Relaxed structures: I4/m Ti4O5(100) on P63/mmc Ru(10-10)

2 cells of Ti4O5(100) on 5 of Ru(10-10), with [001] along [0001]; the film is strained by +3.0% and +2.4% in the plane and −2.4% along its normal. The learned potential PET-MAD placed the film on the substrate, for up to three pairs of terminations. DFT then relaxed up to 6 Å on each side of the interface, with the rest of the substrate held and the rest of the film rigid, and the same atoms of each slab alone.

The interface (40 O, 50 Ru and 32 Ti atoms), relaxed in r2SCAN+rVV10:
122
Lattice="0 4.2669 0 -13.4958 0 0 0 0 38.4" pbc="T T F"
Ru -10.796 3.196 7.39
Ru -8.097 3.196 7.39
Ru -5.397 3.196 7.39
Ru -2.698 3.196 7.39
Ru 0.001 3.196 7.39
Ru -12.144 1.063 8.052
Ru -9.445 1.063 8.052
Ru -6.746 1.063 8.052
Ru -4.047 1.063 8.052
Ru -1.348 1.063 8.052
Ru -12.147 3.199 9.575
Ru -9.448 3.199 9.575
Ru -6.749 3.199 9.575
Ru -4.05 3.199 9.575
Ru -1.35 3.199 9.575
Ru -10.797 1.065 10.345
Ru -8.098 1.065 10.345
Ru -5.399 1.065 10.345
Ru -2.699 1.065 10.345
Ru 0 1.065 10.345
Ru -10.797 3.2 11.929
Ru -8.098 3.2 11.929
Ru -5.399 3.2 11.929
Ru -2.7 3.2 11.929
Ru -0.001 3.2 11.929
Ru -12.149 1.07 12.695
Ru -9.445 1.064 12.713
Ru -6.747 1.066 12.686
Ru -4.057 1.065 12.705
Ru -1.351 1.067 12.675
Ru -12.138 3.204 14.234
Ru -4.047 3.196 14.247
Ru -1.356 3.204 14.204
Ru -9.438 3.201 14.287
Ru -6.745 3.188 14.275
Ru -13.48 1.081 14.988
Ru -10.796 1.064 15.044
Ru -8.089 1.062 15.049
Ru -5.372 1.055 15.041
Ru -2.723 1.064 15
Ru -2.686 3.198 16.497
Ru -0.009 3.211 16.488
Ru -10.84 3.228 16.618
Ru -8.106 3.17 16.559
Ru -5.395 3.199 16.614
Ru -12.189 1.114 17.337
Ru -9.459 1.079 17.324
Ru -6.744 1.021 17.378
Ru -1.321 1.042 17.372
Ru -4.058 1.098 17.435
Ti -2.972 3.22 18.891
Ti -13.001 3.429 18.872
Ti -9.854 2.961 19.042
Ti -6.05 2.87 19.105
O -9.841 0.838 19.355
O -3.212 1.043 19.355
Ti -7.891 0.788 19.556
O -7.959 3.039 19.714
Ti -1.24 1.132 19.751
O -1.25 3.154 19.849
O -12.887 0.768 20.432
O -6.174 1.097 20.484
O -4.413 3.139 20.67
O -10.981 2.996 20.811
Ti -10.899 0.85 21.055
Ti -4.175 1.001 21.062
O -8.796 0.914 21.671
O -2.062 0.974 21.667
Ti -0.095 0.846 22.301
Ti -6.932 1.013 22.308
O -0.018 3.043 22.369
O -6.803 3.104 22.357
Ti -4.851 3.113 22.84
Ti -11.56 3.169 22.884
O -11.74 1.014 22.985
O -5.052 0.976 23.007
Ti -9.762 0.832 23.406
Ti -3.025 0.971 23.366
O -9.548 3.007 23.615
O -2.84 3.105 23.611
O -7.731 0.894 24.194
O -0.983 0.894 24.194
Ti -7.496 3.02 24.274
Ti -0.74 3.016 24.277
O -12.339 3.108 24.852
O -5.591 3.108 24.852
O -10.211 1.045 25.507
O -3.463 1.045 25.507
Ti -10.423 3.216 25.464
Ti -3.676 3.216 25.464
O -8.402 3.202 26.116
O -1.654 3.202 26.116
Ti -8.185 1.119 26.197
Ti -1.437 1.119 26.197
Ti -13.177 2.953 26.669
Ti -6.429 2.953 26.669
O -12.958 0.871 26.769
O -6.21 0.871 26.769
O -11.188 3.068 27.439
O -4.44 3.068 27.439
Ti -10.975 0.921 27.452
Ti -4.227 0.921 27.452
O -9.023 1.016 28.032
O -2.275 1.016 28.032
Ti -7.108 1.085 28.666
Ti -0.36 1.085 28.666
O -6.978 3.188 28.668
O -0.23 3.188 28.668
O -11.863 1.022 29.381
O -5.115 1.022 29.381
Ti -11.713 3.159 29.517
Ti -4.965 3.159 29.517
Ti -9.835 0.952 29.765
Ti -3.087 0.952 29.765
O -9.781 3.11 30.12
O -3.033 3.11 30.12
Ti -7.713 3.064 30.466
Ti -0.965 3.064 30.466
O -7.951 0.982 30.559
O -1.203 0.982 30.559
O -12.753 3.133 31.068
O -6.005 3.133 31.068

The strained slab of I4/m Ti4O5(100) alone (40 O and 32 Ti atoms), relaxed in r2SCAN+rVV10:
72
Lattice="0 4.2669 0 -13.4958 0 0 0 0 25.6" pbc="T T F"
O -10.423 1.243 6.671
O -3.672 1.242 6.77
Ti -10.345 3.524 6.989
Ti -3.775 3.468 7.04
O -8.413 3.32 7.217
O -1.767 3.285 7.274
Ti -8.619 1.135 7.627
Ti -1.802 1.162 7.684
O -13.216 1.071 7.954
O -6.576 1.3 8.016
Ti -6.584 3.488 8.098
Ti -0.027 3.13 8.192
Ti -4.586 1.02 8.572
Ti -11.117 1.079 8.608
O -11.434 3.24 8.624
O -4.594 3.172 8.797
O -2.623 1.106 9.438
O -9.258 1.175 9.467
Ti -0.611 1.194 9.927
Ti -7.306 1.057 9.986
O -7.129 3.197 10.064
O -0.416 3.329 10.096
O -12.052 1.231 10.543
O -5.311 1.204 10.598
Ti -11.875 3.427 10.778
Ti -5.14 3.391 10.765
Ti -10.121 0.992 11.276
Ti -3.372 0.976 11.283
O -9.876 3.168 11.358
O -3.14 3.155 11.372
O -8.072 1.079 11.959
O -1.324 1.079 11.959
Ti -7.858 3.229 12.003
Ti -1.125 3.2 12.035
O -12.681 3.292 12.618
O -5.933 3.292 12.618
Ti -10.765 3.401 13.229
Ti -4.017 3.401 13.229
O -10.552 1.23 13.272
O -3.805 1.23 13.272
O -8.743 3.386 13.881
O -1.995 3.386 13.881
Ti -8.526 1.304 13.962
Ti -1.778 1.304 13.962
Ti -6.771 3.138 14.434
Ti -0.023 3.138 14.434
O -13.299 1.056 14.534
O -6.551 1.056 14.534
Ti -11.316 1.105 15.217
Ti -4.568 1.105 15.217
O -11.529 3.252 15.205
O -4.781 3.252 15.205
O -9.365 1.2 15.798
O -2.617 1.2 15.798
Ti -7.449 1.269 16.431
Ti -0.701 1.269 16.431
O -7.319 3.373 16.433
O -0.571 3.373 16.433
O -12.204 1.207 17.147
O -5.456 1.207 17.147
Ti -12.054 3.344 17.283
Ti -5.306 3.344 17.283
Ti -10.176 1.136 17.53
Ti -3.429 1.136 17.53
O -10.123 3.294 17.885
O -3.375 3.294 17.885
Ti -8.054 3.249 18.232
Ti -1.306 3.249 18.232
O -8.292 1.167 18.324
O -1.544 1.167 18.324
O -13.094 3.317 18.833
O -6.346 3.317 18.833

The interface (40 O, 50 Ru and 32 Ti atoms), relaxed in r2SCAN+rVV10:
122
Lattice="0 4.2669 0 -13.4958 0 0 0 0 38.4" pbc="T T F"
Ru -10.796 3.196 7.229
Ru -8.097 3.196 7.229
Ru -5.397 3.196 7.229
Ru -2.698 3.196 7.229
Ru 0.001 3.196 7.229
Ru -12.144 1.063 7.89
Ru -9.445 1.063 7.89
Ru -6.746 1.063 7.89
Ru -4.047 1.063 7.89
Ru -1.348 1.063 7.89
Ru -12.147 3.199 9.414
Ru -9.448 3.199 9.414
Ru -6.749 3.199 9.414
Ru -4.05 3.199 9.414
Ru -1.35 3.199 9.414
Ru -10.797 1.065 10.183
Ru -8.098 1.065 10.183
Ru -5.399 1.065 10.183
Ru -2.699 1.065 10.183
Ru 0 1.065 10.183
Ru -10.797 3.2 11.768
Ru -8.098 3.2 11.768
Ru -5.399 3.2 11.768
Ru -2.7 3.2 11.768
Ru -0.001 3.2 11.768
Ru -12.156 1.066 12.513
Ru -6.749 1.067 12.516
Ru -4.046 1.066 12.527
Ru -1.345 1.066 12.541
Ru -9.454 1.066 12.558
Ru -12.146 3.199 14.112
Ru -9.457 3.199 14.111
Ru -6.73 3.2 14.065
Ru -4.057 3.2 14.072
Ru -1.336 3.2 14.121
Ru -8.115 1.065 14.83
Ru -5.379 1.066 14.821
Ru -13.485 1.064 14.89
Ru -10.778 1.064 14.857
Ru -2.71 1.065 14.88
Ru -8.067 3.2 16.347
Ru -5.381 3.2 16.393
Ru -2.731 3.203 16.405
Ru -0.013 3.196 16.418
Ru -10.817 3.196 16.451
Ru -4.085 1.069 17.112
Ru -1.397 1.069 17.137
Ru -12.151 1.065 17.185
Ru -9.459 1.064 17.158
Ru -6.713 1.067 17.184
Ti -8.62 3.157 18.686
Ti -1.881 3.156 18.82
O -8.724 1.033 19.226
O -1.742 1.024 19.216
Ti -13.099 1.045 19.273
Ti -6.566 1.045 19.392
O -0.11 3.15 19.735
O -6.952 3.164 19.784
O -4.809 0.984 20.429
O -11.571 0.974 20.497
O -2.719 3.177 20.804
Ti -9.703 1.044 20.93
Ti -2.933 1.07 20.899
O -9.493 3.174 20.898
O -7.591 1.05 21.55
O -0.856 1.042 21.598
Ti -7.527 3.231 21.689
Ti -0.759 3.22 21.655
Ti -12.496 0.839 22.25
Ti -5.704 0.839 22.216
O -12.24 3.018 22.313
O -5.481 3.02 22.295
O -3.634 0.892 22.835
Ti -3.419 3.006 22.81
O -10.394 0.902 22.869
Ti -10.179 3.012 22.858
O -8.265 3.107 23.543
O -1.518 3.102 23.53
O -12.885 1.036 24.208
O -6.13 1.034 24.189
Ti -13.106 3.22 24.172
Ti -6.347 3.219 24.172
O -11.08 3.189 24.782
O -4.332 3.189 24.782
Ti -10.84 1.109 24.874
Ti -4.092 1.109 24.874
Ti -9.084 2.943 25.371
Ti -2.336 2.943 25.371
O -8.849 0.86 25.476
O -2.101 0.86 25.476
Ti -6.819 0.844 26.13
Ti -0.071 0.844 26.13
O -7.035 3.015 26.076
O -0.287 3.015 26.076
O -11.695 0.956 26.737
O -4.947 0.956 26.737
Ti -9.78 1.06 27.311
Ti -3.032 1.06 27.311
O -9.605 3.159 27.405
O -2.857 3.159 27.405
O -7.734 1.042 27.962
O -0.986 1.042 27.962
Ti -7.595 3.199 28.114
Ti -0.847 3.199 28.114
O -12.331 3.028 28.643
O -5.583 3.028 28.643
Ti -12.491 0.887 28.682
Ti -5.743 0.887 28.682
O -10.387 0.953 29.266
O -3.639 0.953 29.266
Ti -10.299 3.071 29.395
Ti -3.551 3.071 29.395
O -8.483 3.141 29.963
O -1.735 3.141 29.963
Ti -13.337 3.186 30.429
Ti -6.589 3.186 30.429
O -13.26 1.038 30.708
O -6.512 1.038 30.708
Ti -11.358 0.97 30.963
Ti -4.61 0.97 30.963
O -11.329 3.121 31.202
O -4.581 3.121 31.202

The strained slab of I4/m Ti4O5(100) alone (40 O and 32 Ti atoms), relaxed in r2SCAN+rVV10:
72
Lattice="0 4.2669 0 -13.4958 0 0 0 0 25.6" pbc="T T F"
O -8.677 1.052 6.754
O -1.929 1.052 6.753
Ti -8.678 3.106 6.958
Ti -1.931 3.103 6.958
O -6.77 3.187 7.186
O -0.023 3.186 7.186
Ti -13.351 1.044 7.497
Ti -6.602 1.044 7.497
O -11.478 1.109 7.938
O -4.73 1.11 7.938
Ti -9.659 1.168 8.589
Ti -2.91 1.169 8.589
O -9.631 3.279 8.669
O -2.883 3.279 8.668
Ti -7.564 3.143 9.191
Ti -0.816 3.142 9.191
O -7.666 1.017 9.294
O -0.918 1.016 9.295
Ti -12.377 1.053 9.739
Ti -5.629 1.053 9.739
O -12.303 3.189 10
O -5.555 3.189 10
O -10.416 1.008 10.533
O -3.668 1.008 10.533
Ti -10.191 3.087 10.601
Ti -3.444 3.088 10.601
O -8.25 3.168 11.193
O -1.502 3.168 11.193
O -12.922 1.098 11.839
O -6.174 1.098 11.839
Ti -13.146 3.273 11.907
Ti -6.399 3.274 11.907
Ti -10.903 1.183 12.548
Ti -4.155 1.183 12.548
O -11.143 3.263 12.455
O -4.395 3.263 12.455
Ti -9.147 3.017 13.045
Ti -2.399 3.017 13.045
O -8.912 0.934 13.15
O -2.164 0.934 13.15
O -7.098 3.089 13.749
O -0.35 3.089 13.749
Ti -6.882 0.918 13.804
Ti -0.134 0.918 13.804
O -11.758 1.03 14.41
O -5.01 1.03 14.41
Ti -9.843 1.134 14.985
Ti -3.095 1.134 14.985
O -9.668 3.234 15.079
O -2.921 3.234 15.079
O -7.797 1.117 15.636
O -1.049 1.117 15.636
Ti -7.658 3.273 15.788
Ti -0.91 3.273 15.788
O -12.395 3.102 16.316
O -5.647 3.102 16.316
Ti -12.554 0.961 16.356
Ti -5.806 0.961 16.356
O -10.45 1.027 16.939
O -3.702 1.027 16.939
Ti -10.362 3.145 17.069
Ti -3.615 3.145 17.069
O -8.546 3.215 17.637
O -1.798 3.215 17.637
Ti -13.4 3.26 18.103
Ti -6.652 3.26 18.103
O -13.323 1.112 18.382
O -6.575 1.112 18.382
Ti -11.421 1.044 18.637
Ti -4.673 1.044 18.637
O -11.392 3.195 18.875
O -4.644 3.195 18.875

The interface (40 O, 50 Ru and 32 Ti atoms), relaxed in r2SCAN+rVV10:
122
Lattice="0 4.2669 0 -13.4958 0 0 0 0 38.4" pbc="T T F"
Ru -10.796 3.196 7.434
Ru -8.097 3.196 7.434
Ru -5.397 3.196 7.434
Ru -2.698 3.196 7.434
Ru 0.001 3.196 7.434
Ru -12.144 1.063 8.096
Ru -9.445 1.063 8.096
Ru -6.746 1.063 8.096
Ru -4.047 1.063 8.096
Ru -1.348 1.063 8.096
Ru -12.147 3.199 9.62
Ru -9.448 3.199 9.62
Ru -6.749 3.199 9.62
Ru -4.05 3.199 9.62
Ru -1.35 3.199 9.62
Ru -10.797 1.065 10.389
Ru -8.098 1.065 10.389
Ru -5.399 1.065 10.389
Ru -2.699 1.065 10.389
Ru 0 1.065 10.389
Ru -10.797 3.2 11.974
Ru -8.098 3.2 11.974
Ru -5.399 3.2 11.974
Ru -2.7 3.2 11.974
Ru -0.001 3.2 11.974
Ru -12.142 1.06 12.732
Ru -9.443 1.062 12.75
Ru -6.751 1.063 12.741
Ru -1.35 1.063 12.71
Ru -4.053 1.071 12.763
Ru -12.147 3.179 14.271
Ru -9.437 3.196 14.327
Ru -4.063 3.209 14.33
Ru -1.325 3.206 14.269
Ru -6.745 3.2 14.35
Ru -13.473 1.05 15.009
Ru -2.704 1.067 15.021
Ru -10.806 1.048 15.059
Ru -8.078 1.059 15.12
Ru -5.377 1.085 15.091
Ru -10.804 3.15 16.552
Ru -13.489 3.167 16.56
Ru -8.102 3.199 16.635
Ru -2.652 3.213 16.56
Ru -5.435 3.226 16.698
Ru -12.198 0.994 17.345
Ru -3.971 1.115 17.31
Ru -9.471 1.06 17.392
Ru -6.817 1.063 17.432
Ru -1.329 1.099 17.36
O -5.302 3.503 18.842
Ti -3.301 3.498 18.947
O -12.109 3.827 18.929
Ti -10.136 3.514 19.059
O -10.088 1.406 19.452
O -3.45 1.367 19.474
Ti -8.086 1.382 19.62
Ti -1.409 1.352 19.616
O -8.25 3.479 19.917
O -1.511 3.477 19.926
Ti -6.308 3.523 20.338
Ti -13.102 3.525 20.435
O -13.095 1.421 20.679
O -6.304 1.381 20.685
O -11.106 3.494 21.251
O -4.41 3.508 21.286
Ti -10.828 1.333 21.387
Ti -4.121 1.348 21.378
O -8.908 1.36 21.865
O -2.196 1.38 21.879
O -6.846 3.523 22.527
O -0.096 3.547 22.522
Ti -7.129 1.437 22.603
Ti -0.408 1.48 22.6
O -11.886 1.425 23.154
O -5.136 1.422 23.18
Ti -11.603 3.588 23.26
Ti -4.871 3.586 23.268
Ti -9.83 1.272 23.694
Ti -3.091 1.272 23.706
O -9.604 3.424 23.888
O -2.864 3.429 23.886
O -7.819 1.268 24.472
O -1.072 1.268 24.472
Ti -7.603 3.365 24.526
Ti -0.855 3.365 24.526
O -12.428 3.482 25.131
O -5.68 3.482 25.131
Ti -10.512 3.59 25.742
Ti -3.764 3.59 25.742
O -10.3 1.419 25.785
O -3.552 1.419 25.785
O -8.517 3.612 26.405
O -1.769 3.612 26.405
Ti -8.28 1.524 26.468
Ti -1.532 1.524 26.468
Ti -13.277 3.371 26.968
Ti -6.529 3.371 26.968
O -13.088 1.286 27.107
O -6.34 1.286 27.107
O -11.239 3.435 27.64
O -4.491 3.435 27.64
Ti -11.086 1.289 27.767
Ti -4.339 1.289 27.767
O -9.1 1.378 28.294
O -2.353 1.378 28.294
Ti -7.205 1.494 29.067
Ti -0.458 1.494 29.067
O -7.011 3.609 29.063
O -0.263 3.609 29.063
Ti -11.706 3.645 29.514
Ti -4.958 3.645 29.514
O -11.948 1.483 29.759
O -5.201 1.483 29.759
Ti -9.883 1.368 30.046
Ti -3.135 1.368 30.046
O -9.99 3.498 30.492
O -3.243 3.498 30.492
Ti -8.08 3.308 30.704
Ti -1.332 3.308 30.704
O -8.03 1.286 30.985
O -1.282 1.286 30.985

The strained slab of I4/m Ti4O5(100) alone (40 O and 32 Ti atoms), relaxed in r2SCAN+rVV10:
72
Lattice="0 4.2669 0 -13.4958 0 0 0 0 25.6" pbc="T T F"
O -12.102 3.468 6.762
O -5.354 3.467 6.762
O -10.123 1.369 7.201
O -3.375 1.368 7.202
Ti -10.395 3.575 7.312
Ti -3.647 3.574 7.313
O -8.316 3.503 7.682
O -1.569 3.502 7.682
Ti -8.251 1.384 8.036
Ti -1.503 1.383 8.036
Ti -13.169 3.411 8.337
Ti -6.421 3.41 8.336
O -12.95 1.29 8.425
O -6.202 1.289 8.425
Ti -10.95 1.238 9.064
Ti -4.203 1.237 9.065
O -11.108 3.401 9.149
O -4.36 3.401 9.149
O -9.063 1.328 9.8
O -2.315 1.327 9.8
Ti -7.095 1.416 10.325
Ti -0.347 1.416 10.324
O -6.854 3.531 10.4
O -0.106 3.531 10.401
O -11.815 1.458 10.989
O -5.067 1.458 10.989
Ti -11.599 3.647 11.151
Ti -4.851 3.647 11.15
Ti -9.857 1.212 11.648
Ti -3.109 1.212 11.648
O -9.61 3.382 11.72
O -2.862 3.382 11.72
O -7.82 1.309 12.322
O -1.072 1.309 12.322
Ti -7.604 3.406 12.376
Ti -0.856 3.406 12.376
O -12.428 3.523 12.981
O -5.68 3.523 12.981
O -10.3 1.46 13.635
O -3.552 1.46 13.635
Ti -10.512 3.631 13.592
Ti -3.764 3.631 13.592
Ti -8.28 1.565 14.318
Ti -1.533 1.565 14.318
O -8.517 3.653 14.255
O -1.77 3.653 14.255
Ti -13.277 3.412 14.819
Ti -6.529 3.412 14.819
O -13.089 1.327 14.957
O -6.341 1.327 14.957
O -11.239 3.476 15.49
O -4.491 3.476 15.49
Ti -11.087 1.329 15.617
Ti -4.339 1.329 15.617
O -9.101 1.419 16.144
O -2.353 1.419 16.144
Ti -7.206 1.535 16.918
Ti -0.458 1.535 16.918
O -7.011 3.649 16.913
O -0.263 3.649 16.913
Ti -11.706 3.685 17.365
Ti -4.958 3.685 17.365
O -11.949 1.524 17.609
O -5.201 1.524 17.609
Ti -9.883 1.408 17.896
Ti -3.135 1.408 17.896
O -9.991 3.539 18.342
O -3.243 3.539 18.342
Ti -8.08 3.348 18.554
Ti -1.332 3.348 18.554
O -8.03 1.327 18.835
O -1.282 1.327 18.835
